Relaxed point defects in Mg2CdZn2S5 (I-4m2)

Each is one defect in a periodic cell, named by the atoms that it adds and removes. Nearby atoms may have rearranged, and its site needn't be the most stable one. Unless it was free, the lattice is the bulk crystal's, which may come from another functional.

Zn in place of one S atom (Cd9Mg18S44Zn19, charge -3, atomic moments summing to 0.5 μB), loosely relaxed in r2SCAN:
90
Lattice="11.8345 0 0 0 11.8345 0 5.9173 5.9173 14.0627" pbc="T T T"
Cd 3.906 11.805 0.009
Cd 11.829 7.997 0.096
Cd 11.753 0.752 0.261
Cd 2.645 3.644 0.687
S 11.742 5.939 1.509
S 11.843 10.077 1.518
S 8.056 1.955 1.622
S 3.894 5.812 1.594
S 7.832 5.885 1.581
S 3.96 9.753 1.558
S 7.902 9.841 1.579
S 4.18 1.752 1.745
Zn 12.175 2.917 1.738
Mg 1.862 5.789 2.94
Mg 1.95 9.846 2.937
Mg 10.167 1.974 2.959
Mg 5.851 5.869 2.985
Mg 9.849 5.863 2.953
Mg 5.918 9.84 2.985
Mg 9.924 9.869 2.956
Mg 2.145 1.937 3.149
Mg 6.123 1.923 3.067
S 1.954 7.845 4.386
S 5.912 7.861 4.436
S 9.854 7.876 4.402
S 9.884 11.822 4.444
S 5.957 3.929 4.481
S 9.837 3.949 4.484
S 2.034 11.742 4.506
S 5.981 11.771 4.499
S 2.083 3.967 4.596
Zn 11.85 3.939 5.68
Zn 3.913 7.874 5.702
Zn 7.903 7.881 5.718
Zn 11.836 7.878 5.692
Zn 11.857 11.81 5.714
Zn 4.022 3.975 5.82
Zn 7.919 3.962 5.77
Zn 3.997 11.786 5.772
Zn 7.949 11.805 5.766
S 11.838 5.905 6.996
S 11.832 9.836 7.015
S 3.981 13.788 7.042
S 7.914 13.799 7.042
S 11.852 13.808 6.979
S 7.899 5.936 7.06
S 3.981 5.954 7.082
S 3.965 9.814 7.064
S 7.906 9.831 7.058
Zn 9.9 5.904 8.317
Zn 13.79 5.9 8.304
Zn 13.796 9.845 8.326
Zn 5.945 13.829 8.324
Zn 9.914 13.827 8.296
Zn 13.799 13.809 8.281
Zn 5.943 5.952 8.37
Zn 5.938 9.842 8.361
Zn 9.881 9.842 8.353
S 9.918 7.851 9.597
S 13.744 7.86 9.587
S 5.918 11.86 9.591
S 9.927 11.869 9.561
S 13.749 11.853 9.565
S 5.94 15.79 9.627
S 9.874 15.776 9.624
S 13.811 15.761 9.597
S 5.926 7.896 9.671
Mg 15.706 7.855 11.023
Mg 7.935 11.945 10.969
Mg 15.737 11.925 10.965
Mg 7.965 7.874 11.058
Mg 11.828 7.919 11.147
Mg 11.83 11.704 11.125
Mg 7.905 15.848 11.109
Mg 11.85 15.753 11.066
Mg 15.784 15.804 11.062
S 15.475 9.934 12.223
S 8.067 9.954 12.185
S 15.783 5.914 12.443
S 11.845 5.874 12.492
S 7.861 5.95 12.506
S 7.871 13.849 12.467
S 11.839 13.761 12.459
S 15.789 13.83 12.457
S 11.649 9.815 12.572
Cd 5.81 9.465 13.421
Cd 13.658 9.799 14.041
Cd 13.855 5.936 14.061
Cd 9.844 13.645 14.05
Cd 13.82 13.768 14.055

One interstitial Zn atom (Cd18Mg36S90Zn37, charge +2), relaxed in r2SCAN:
181
Lattice="-11.8345 -11.8345 0 -1.9724 -9.8621 14.0627 -15.7793 7.8897 0" pbc="T T T"
Cd -19.722 -7.866 0.014
Cd -15.778 -7.899 0.02
Cd -11.841 -7.886 0.004
Cd -23.657 -3.953 0.004
Cd -15.781 -3.964 0.01
Cd -19.723 -3.931 0.021
S -15.774 -9.892 1.617
S -11.831 -9.858 1.594
S -23.647 -5.921 1.588
S -19.716 -5.897 1.602
S -15.781 -5.933 1.599
S -11.854 -5.914 1.583
S -7.935 -5.926 1.566
S -23.67 -1.98 1.595
S -15.785 -1.984 1.593
S -11.854 -1.97 1.579
S -7.934 -1.959 1.566
S -19.728 -1.939 1.619
S -15.732 1.961 1.566
S -11.81 1.972 1.581
S -7.878 1.986 1.595
S -15.733 5.924 1.569
S -3.943 -2.025 1.659
S -19.724 2.027 1.658
Mg -9.861 -9.863 3.017
Mg -17.759 -9.834 3.03
Mg -13.788 -9.834 3.028
Mg -6.047 -6.042 3.023
Mg -25.604 -5.901 3.01
Mg -21.686 -5.922 3.021
Mg -17.748 -5.917 3.024
Mg -13.813 -5.91 3.02
Mg -9.898 -5.933 3.006
Zn -3.942 -3.944 3.002
Mg -21.713 -1.998 3.03
Mg -17.74 -1.995 3.027
Mg -13.813 -1.975 3.014
Mg -9.898 -1.956 3.004
Mg -6.047 -1.845 3.024
Mg -1.84 -1.844 3.026
Mg -17.62 1.849 3.023
Mg -13.768 1.954 3.004
Mg -9.851 1.977 3.013
S -25.617 -7.893 4.426
S -21.69 -7.893 4.449
S -9.868 -7.891 4.449
S -13.81 -3.94 4.45
S -9.882 -3.944 4.424
S -5.851 -3.944 4.376
S -2.041 -3.944 4.383
S -13.808 -0.001 4.449
S -9.865 0.003 4.445
S -17.755 -11.792 4.482
S -13.805 -11.791 4.484
S -9.857 -11.832 4.454
S -17.745 -7.878 4.463
S -13.804 -7.876 4.457
S -5.932 -7.928 4.483
S -21.689 -3.957 4.458
S -17.756 -3.952 4.459
S -17.753 -0.036 4.482
Zn -19.751 -11.797 5.749
Zn -19.725 -7.881 5.746
Zn -23.661 -3.947 5.748
Zn -15.78 -3.944 5.744
Zn -11.835 -0.002 5.743
Zn -15.782 -11.804 5.774
Zn -11.811 -11.8 5.756
Zn -23.643 -7.895 5.752
Zn -15.772 -7.87 5.752
Zn -11.835 -7.891 5.752
Zn -7.926 -7.914 5.762
Zn -19.72 -3.96 5.757
Zn -11.856 -3.951 5.753
Zn -19.735 -0.021 5.763
Zn -15.76 -0.029 5.755
Zn -27.426 -7.891 5.859
Zn -8.08 -3.944 5.865
Zn -3.951 -3.939 5.937
S -11.846 -13.798 7.032
S -23.667 -9.865 7.033
S -7.892 -9.871 7.047
S -19.728 -9.848 7.045
S -15.777 -9.845 7.045
S -23.67 -5.92 7.034
S -19.721 -5.923 7.049
S -15.776 -5.905 7.042
S -11.828 -5.916 7.038
S -7.884 -5.924 7.042
S -19.721 -1.98 7.045
S -15.767 -1.98 7.047
S -11.826 -1.973 7.031
S -7.886 -1.957 7.031
S -15.791 1.963 7.034
S -15.788 -13.781 7.07
S -11.832 -9.853 7.05
S -3.95 -5.938 7.066
Zn -9.851 -13.801 8.327
Zn -25.627 -9.878 8.328
Zn -21.697 -9.857 8.331
Zn -17.75 -9.853 8.324
Zn -9.861 -9.854 8.334
Zn -5.915 -9.863 8.325
Zn -13.809 -9.848 8.337
Zn -21.697 -5.923 8.325
Zn -17.743 -5.919 8.332
Zn -13.803 -5.91 8.325
Zn -9.879 -5.913 8.349
Zn -17.745 -1.985 8.324
Zn -13.791 -1.974 8.332
Zn -9.874 -1.96 8.342
Zn -17.774 -13.797 8.367
Zn -13.8 -13.801 8.363
Zn -5.926 -5.916 8.371
Zn -1.968 -5.934 8.364
S -17.756 -15.775 9.638
S -13.818 -15.785 9.627
S -25.637 -11.831 9.624
S -21.694 -11.824 9.631
S -17.758 -11.823 9.629
S -13.809 -11.829 9.623
S -9.876 -11.835 9.615
S -25.658 -7.894 9.607
S -21.701 -7.887 9.631
S -17.741 -7.891 9.623
S -13.798 -7.88 9.622
S -9.854 -7.886 9.629
S -5.917 -7.898 9.635
S -21.698 -3.948 9.625
S -17.735 -3.945 9.623
S -13.789 -3.941 9.622
S -9.851 -3.935 9.627
S -17.751 -0.015 9.629
Mg -7.9 -11.837 11.03
Mg -23.687 -7.887 11.029
Mg -19.714 -7.887 11.033
Mg -19.713 -3.95 11.029
Mg -19.727 -15.777 11.081
Mg -15.784 -15.791 11.076
Mg -11.841 -15.782 11.055
Mg -27.609 -11.84 11.054
Mg -23.669 -11.828 11.058
Mg -19.723 -11.829 11.066
Mg -15.781 -11.841 11.056
Mg -11.841 -11.831 11.057
Mg -15.767 -7.887 11.05
Mg -11.832 -7.874 11.055
Mg -7.892 -7.89 11.067
Mg -3.94 -7.901 11.062
Mg -15.76 -3.946 11.051
Mg -11.824 -3.93 11.064
S -15.787 -17.772 12.488
S -11.85 -17.756 12.471
S -23.657 -13.789 12.488
S -19.729 -13.795 12.493
S -15.795 -13.811 12.477
S -11.862 -13.807 12.471
S -7.934 -13.807 12.467
S -15.769 -9.863 12.465
S -11.843 -9.853 12.466
S -7.908 -9.886 12.486
S -3.924 -9.891 12.487
S -23.692 -9.838 12.485
S -19.704 -9.838 12.488
S -19.682 -5.917 12.47
S -15.75 -5.917 12.473
S -11.815 -5.905 12.478
S -7.884 -5.925 12.494
S -15.76 -1.974 12.474
Cd -21.697 -5.916 13.904
Cd -21.699 -9.962 13.994
Cd -5.916 -9.76 13.994
Cd -9.899 -17.781 14.06
Cd -29.548 -13.782 14.058
Cd -13.83 -13.805 14.061
Cd -9.909 -13.804 14.06
Cd -17.714 -9.895 14.059
Cd -13.807 -9.86 14.059
Cd -9.898 -9.826 14.06
Cd -17.703 -5.919 14.058
Cd -13.782 -5.916 14.061

One Cd vacancy (Cd17Mg36S90Zn36, charge -2), relaxed in r2SCAN:
179
Lattice="-11.8345 -11.8345 0 -1.9724 -9.8621 14.0627 -15.7793 7.8897 0" pbc="T T T"
Cd -15.743 -7.926 0
Cd -7.926 -7.928 0.002
Cd -11.833 -3.994 0.006
Cd -7.881 -3.956 0.001
Cd -15.786 -3.95 0
Cd -3.91 -3.907 0
Cd -19.735 0.01 0
Cd -15.78 0.049 0.005
Cd -11.829 0.003 0.001
Cd -7.892 3.944 -0.001
Cd -11.87 3.981 0
Cd -11.831 -8.109 0.058
Cd -15.778 4.168 0.055
S -11.83 -10.032 1.563
S -15.771 -9.881 1.593
S -11.833 -5.976 1.555
S -23.673 -5.898 1.591
S -19.721 -5.916 1.59
S -15.772 -5.927 1.581
S -7.893 -5.931 1.584
S -23.673 -1.994 1.593
S -19.72 -1.969 1.587
S -15.777 -1.958 1.574
S -11.837 -1.988 1.575
S -7.895 -1.976 1.589
S -3.939 -1.95 1.592
S -19.721 1.986 1.582
S -15.779 2.034 1.552
S -11.842 1.981 1.579
S -7.893 1.969 1.591
S -15.777 6.089 1.562
Mg -17.737 -9.869 2.999
Mg -13.73 -9.878 2.955
Mg -9.932 -9.875 2.957
Mg -25.712 -5.901 2.954
Mg -21.71 -5.912 3.001
Mg -17.743 -5.922 3.005
Mg -13.786 -5.938 2.994
Mg -9.88 -5.941 2.995
Mg -5.917 -5.916 3.001
Mg -21.707 -1.977 3.001
Mg -17.747 -1.965 3.007
Mg -13.807 -1.973 3.004
Mg -9.869 -1.982 3.007
Mg -5.906 -1.967 2.998
Mg -1.899 -1.953 2.954
Mg -17.732 1.996 2.993
Mg -13.828 1.994 2.994
Mg -9.872 1.976 3.003
S -17.759 -11.836 4.448
S -13.816 -11.833 4.448
S -9.85 -11.833 4.444
S -25.64 -7.876 4.436
S -21.696 -7.89 4.444
S -17.749 -7.895 4.442
S -13.809 -7.903 4.437
S -9.851 -7.902 4.442
S -5.914 -7.889 4.437
S -13.806 -3.953 4.431
S -9.868 -3.958 4.436
S -21.688 -3.945 4.446
S -17.75 -3.944 4.437
S -5.924 -3.942 4.438
S -1.985 -3.928 4.436
S -17.747 0.014 4.434
S -13.807 0.007 4.429
S -9.865 -0.002 4.437
Zn -19.729 -11.833 5.742
Zn -15.768 -11.836 5.734
Zn -11.829 -11.84 5.706
Zn -27.621 -7.876 5.715
Zn -23.683 -7.891 5.733
Zn -19.723 -7.884 5.741
Zn -15.764 -7.885 5.736
Zn -11.833 -7.906 5.718
Zn -7.888 -7.894 5.737
Zn -7.894 -3.961 5.737
Zn -3.943 -3.95 5.735
Zn -23.678 -3.933 5.729
Zn -19.72 -3.946 5.748
Zn -15.778 -3.938 5.736
Zn -11.841 -3.949 5.739
Zn -19.721 0.004 5.739
Zn -15.776 -0.007 5.739
Zn -11.84 0.002 5.735
S -15.783 -13.811 7.036
S -11.829 -13.803 7.027
S -23.675 -9.866 7.032
S -19.732 -9.862 7.034
S -15.773 -9.86 7.032
S -11.829 -9.868 7.03
S -7.882 -9.858 7.041
S -23.668 -5.915 7.027
S -19.725 -5.919 7.037
S -15.774 -5.912 7.028
S -11.834 -5.926 7.022
S -7.896 -5.92 7.041
S -3.941 -5.917 7.033
S -19.718 -1.967 7.034
S -15.78 -1.973 7.036
S -11.841 -1.972 7.029
S -7.899 -1.981 7.028
S -15.783 1.978 7.015
Zn -17.757 -13.815 8.321
Zn -13.798 -13.807 8.32
Zn -9.858 -13.801 8.32
Zn -25.659 -9.864 8.325
Zn -21.705 -9.86 8.329
Zn -17.747 -9.857 8.313
Zn -13.799 -9.864 8.323
Zn -9.858 -9.86 8.328
Zn -5.906 -9.858 8.34
Zn -21.705 -5.909 8.333
Zn -17.744 -5.911 8.334
Zn -13.802 -5.909 8.324
Zn -9.874 -5.922 8.33
Zn -5.911 -5.921 8.328
Zn -1.965 -5.927 8.334
Zn -13.812 -1.97 8.344
Zn -9.868 -1.972 8.323
Zn -17.757 -1.968 8.36
S -17.756 -15.778 9.626
S -13.807 -15.773 9.618
S -25.654 -11.825 9.621
S -21.71 -11.837 9.627
S -17.76 -11.835 9.618
S -13.805 -11.835 9.625
S -9.848 -11.832 9.63
S -25.643 -7.886 9.623
S -21.696 -7.891 9.627
S -17.752 -7.898 9.619
S -13.806 -7.889 9.623
S -9.852 -7.89 9.634
S -5.901 -7.88 9.624
S -17.75 -3.955 9.614
S -13.817 -3.95 9.621
S -21.68 -3.947 9.625
S -9.873 -3.944 9.627
S -17.751 0.011 9.619
Mg -19.731 -15.787 11.061
Mg -15.775 -15.796 11.064
Mg -11.838 -15.793 11.063
Mg -27.628 -11.907 11.107
Mg -23.693 -11.854 11.07
Mg -19.733 -11.84 11.058
Mg -15.783 -11.835 11.054
Mg -11.826 -11.83 11.057
Mg -7.865 -11.815 11.069
Mg -3.929 -7.961 11.109
Mg -23.672 -7.89 11.062
Mg -19.719 -7.874 11.067
Mg -15.781 -7.873 11.062
Mg -11.833 -7.884 11.059
Mg -7.866 -7.907 11.069
Mg -19.706 -3.869 11.107
Mg -15.792 -3.871 11.104
Mg -11.855 -3.929 11.067
S -15.758 -17.758 12.474
S -11.852 -17.758 12.47
S -23.731 -13.81 12.506
S -19.745 -13.812 12.484
S -15.781 -13.808 12.475
S -11.832 -13.805 12.475
S -7.879 -13.803 12.48
S -23.683 -9.866 12.48
S -19.727 -9.865 12.475
S -15.777 -9.862 12.473
S -11.816 -9.858 12.484
S -7.83 -9.861 12.508
S -3.773 -9.861 12.502
S -19.704 -5.908 12.472
S -15.797 -5.909 12.469
S -11.844 -5.914 12.482
S -7.883 -5.922 12.485
S -15.948 -1.973 12.498
Cd -25.862 -13.807 14.006
Cd -5.698 -9.86 14.005
Cd -21.749 -13.806 14.057
Cd -9.814 -9.864 14.057

One Zn vacancy (Cd18Mg36S90Zn35, charge -2), relaxed in r2SCAN:
179
Lattice="-11.8345 -11.8345 0 -1.9724 -9.8621 14.0627 -15.7793 7.8897 0" pbc="T T T"
Cd -11.836 -11.833 0.05
Cd -15.778 -7.89 -0.001
Cd -11.833 -7.901 0.015
Cd -19.737 -3.95 0.001
Cd -23.683 -3.944 0.03
Cd -19.729 -0.005 0
Cd -3.936 -0.001 0.027
Cd -15.78 3.962 0.02
S -15.775 -9.844 1.584
S -11.833 -9.848 1.611
S -23.67 -5.938 1.581
S -19.724 -5.924 1.585
S -15.779 -5.909 1.58
S -11.833 -5.904 1.577
S -7.888 -5.902 1.578
S -19.725 -1.977 1.586
S -15.78 -1.973 1.578
S -11.834 -1.973 1.574
S -7.888 -1.968 1.58
S -3.938 -1.991 1.583
S -23.673 -1.949 1.58
S -19.723 1.967 1.581
S -15.78 1.964 1.58
S -11.834 1.961 1.577
S -7.89 1.969 1.584
S -15.78 5.907 1.614
Mg -17.742 -9.871 3.011
Mg -21.706 -5.912 3.012
Mg -17.749 -5.927 3.008
Mg -13.804 -5.924 3.009
Mg -9.862 -5.916 3.009
Mg -5.917 -5.914 3.007
Mg -21.708 -1.982 3.012
Mg -17.752 -1.975 3.007
Mg -13.805 -1.972 3
Mg -9.861 -1.969 3.002
Mg -5.907 -1.963 3.009
Mg -17.751 1.977 3.014
Mg -13.806 1.978 3.008
Mg -9.864 1.98 3.007
Mg -13.81 -9.915 3.074
Mg -9.856 -9.91 3.073
Mg -25.634 -5.863 3.072
Mg -1.977 -1.92 3.077
S -17.8 -11.835 4.444
S -13.86 -11.833 4.441
S -9.805 -11.831 4.436
S -25.641 -7.904 4.438
S -21.701 -7.887 4.445
S -17.75 -7.894 4.442
S -13.8 -7.874 4.44
S -9.856 -7.868 4.44
S -5.916 -7.889 4.434
S -1.972 -3.961 4.443
S -21.65 -3.947 4.443
S -17.737 -3.95 4.434
S -13.801 -3.94 4.433
S -9.857 -3.935 4.439
S -5.919 -3.942 4.438
S -17.757 -0.007 4.439
S -13.809 -0.004 4.435
S -9.881 0.003 4.434
Zn -19.743 -11.831 5.738
Zn -15.744 -11.84 5.673
Zn -23.694 -7.865 5.748
Zn -19.725 -7.887 5.736
Zn -15.754 -7.91 5.738
Zn -7.9 -7.904 5.741
Zn -19.707 -3.955 5.741
Zn -15.77 -3.955 5.733
Zn -7.883 -3.953 5.743
Zn -23.704 -3.936 5.676
Zn -11.831 -3.931 5.74
Zn -3.932 -3.927 5.742
Zn -19.732 0.006 5.74
Zn -15.782 -0.018 5.739
Zn -11.844 0.014 5.742
Zn -11.826 -7.931 5.798
Zn -27.609 -7.847 5.798
S -15.775 -13.806 7.035
S -11.831 -13.801 6.973
S -23.684 -9.859 7.037
S -19.732 -9.858 7.035
S -15.781 -9.866 7.029
S -11.83 -9.864 6.975
S -7.88 -9.859 7.036
S -23.67 -5.908 7.036
S -19.723 -5.922 7.042
S -15.771 -5.917 7.03
S -11.833 -5.885 7.025
S -7.894 -5.917 7.038
S -3.941 -5.917 7.034
S -19.717 -1.973 7.029
S -15.78 -1.988 7.035
S -11.839 -1.958 7.034
S -7.892 -1.973 7.032
S -15.782 1.938 7.022
Zn -13.72 -9.863 8.245
Zn -9.941 -9.865 8.248
Zn -17.727 -13.803 8.307
Zn -13.713 -13.811 8.252
Zn -9.95 -13.805 8.254
Zn -25.665 -9.856 8.332
Zn -21.707 -9.857 8.318
Zn -17.735 -9.855 8.304
Zn -5.925 -9.857 8.312
Zn -21.722 -5.914 8.318
Zn -17.742 -5.918 8.32
Zn -13.793 -5.919 8.324
Zn -9.875 -5.928 8.328
Zn -5.914 -5.917 8.321
Zn -1.961 -5.91 8.323
Zn -17.759 -1.978 8.328
Zn -13.809 -1.972 8.331
Zn -9.859 -1.965 8.319
S -17.756 -15.778 9.619
S -13.82 -15.786 9.62
S -25.645 -11.84 9.629
S -21.702 -11.83 9.622
S -17.757 -11.83 9.614
S -13.808 -11.835 9.592
S -9.853 -11.833 9.597
S -25.636 -7.895 9.622
S -21.691 -7.892 9.623
S -17.756 -7.887 9.622
S -13.815 -7.882 9.618
S -9.844 -7.887 9.621
S -5.905 -7.885 9.626
S -21.686 -3.939 9.621
S -17.751 -3.949 9.627
S -13.815 -3.94 9.628
S -9.866 -3.934 9.62
S -17.752 -0.006 9.623
Mg -19.728 -15.779 11.047
Mg -15.778 -15.781 11.047
Mg -11.838 -15.779 11.028
Mg -19.723 -11.837 11.046
Mg -15.763 -11.834 11.019
Mg -11.832 -11.832 11.002
Mg -7.9 -11.829 11.029
Mg -23.672 -7.888 11.041
Mg -15.775 -7.89 11.045
Mg -11.83 -7.891 11.021
Mg -27.619 -11.836 11.063
Mg -23.673 -11.839 11.057
Mg -19.723 -7.889 11.054
Mg -7.885 -7.89 11.05
Mg -3.939 -7.893 11.065
Mg -19.725 -3.94 11.063
Mg -15.783 -3.939 11.067
Mg -11.837 -3.947 11.052
S -15.776 -17.748 12.479
S -11.841 -17.744 12.474
S -23.683 -13.812 12.48
S -19.733 -13.807 12.475
S -15.782 -13.799 12.464
S -11.832 -13.8 12.453
S -7.887 -13.804 12.462
S -23.667 -9.86 12.47
S -19.727 -9.867 12.473
S -15.78 -9.869 12.465
S -11.826 -9.864 12.455
S -7.872 -9.864 12.474
S -3.935 -9.862 12.493
S -19.719 -5.92 12.479
S -15.789 -5.922 12.478
S -11.833 -5.926 12.466
S -7.888 -5.912 12.473
S -15.79 -1.969 12.493
Cd -13.8 -13.806 14.041
Cd -9.863 -13.797 14.046
Cd -13.798 -9.864 14.041
Cd -9.855 -9.86 14.047
Cd -9.866 -17.743 14.057
Cd -17.751 -13.807 14.051
Cd -5.921 -13.806 14.058
Cd -17.749 -9.862 14.053
Cd -13.806 -5.921 14.055
Cd -9.864 -5.923 14.058
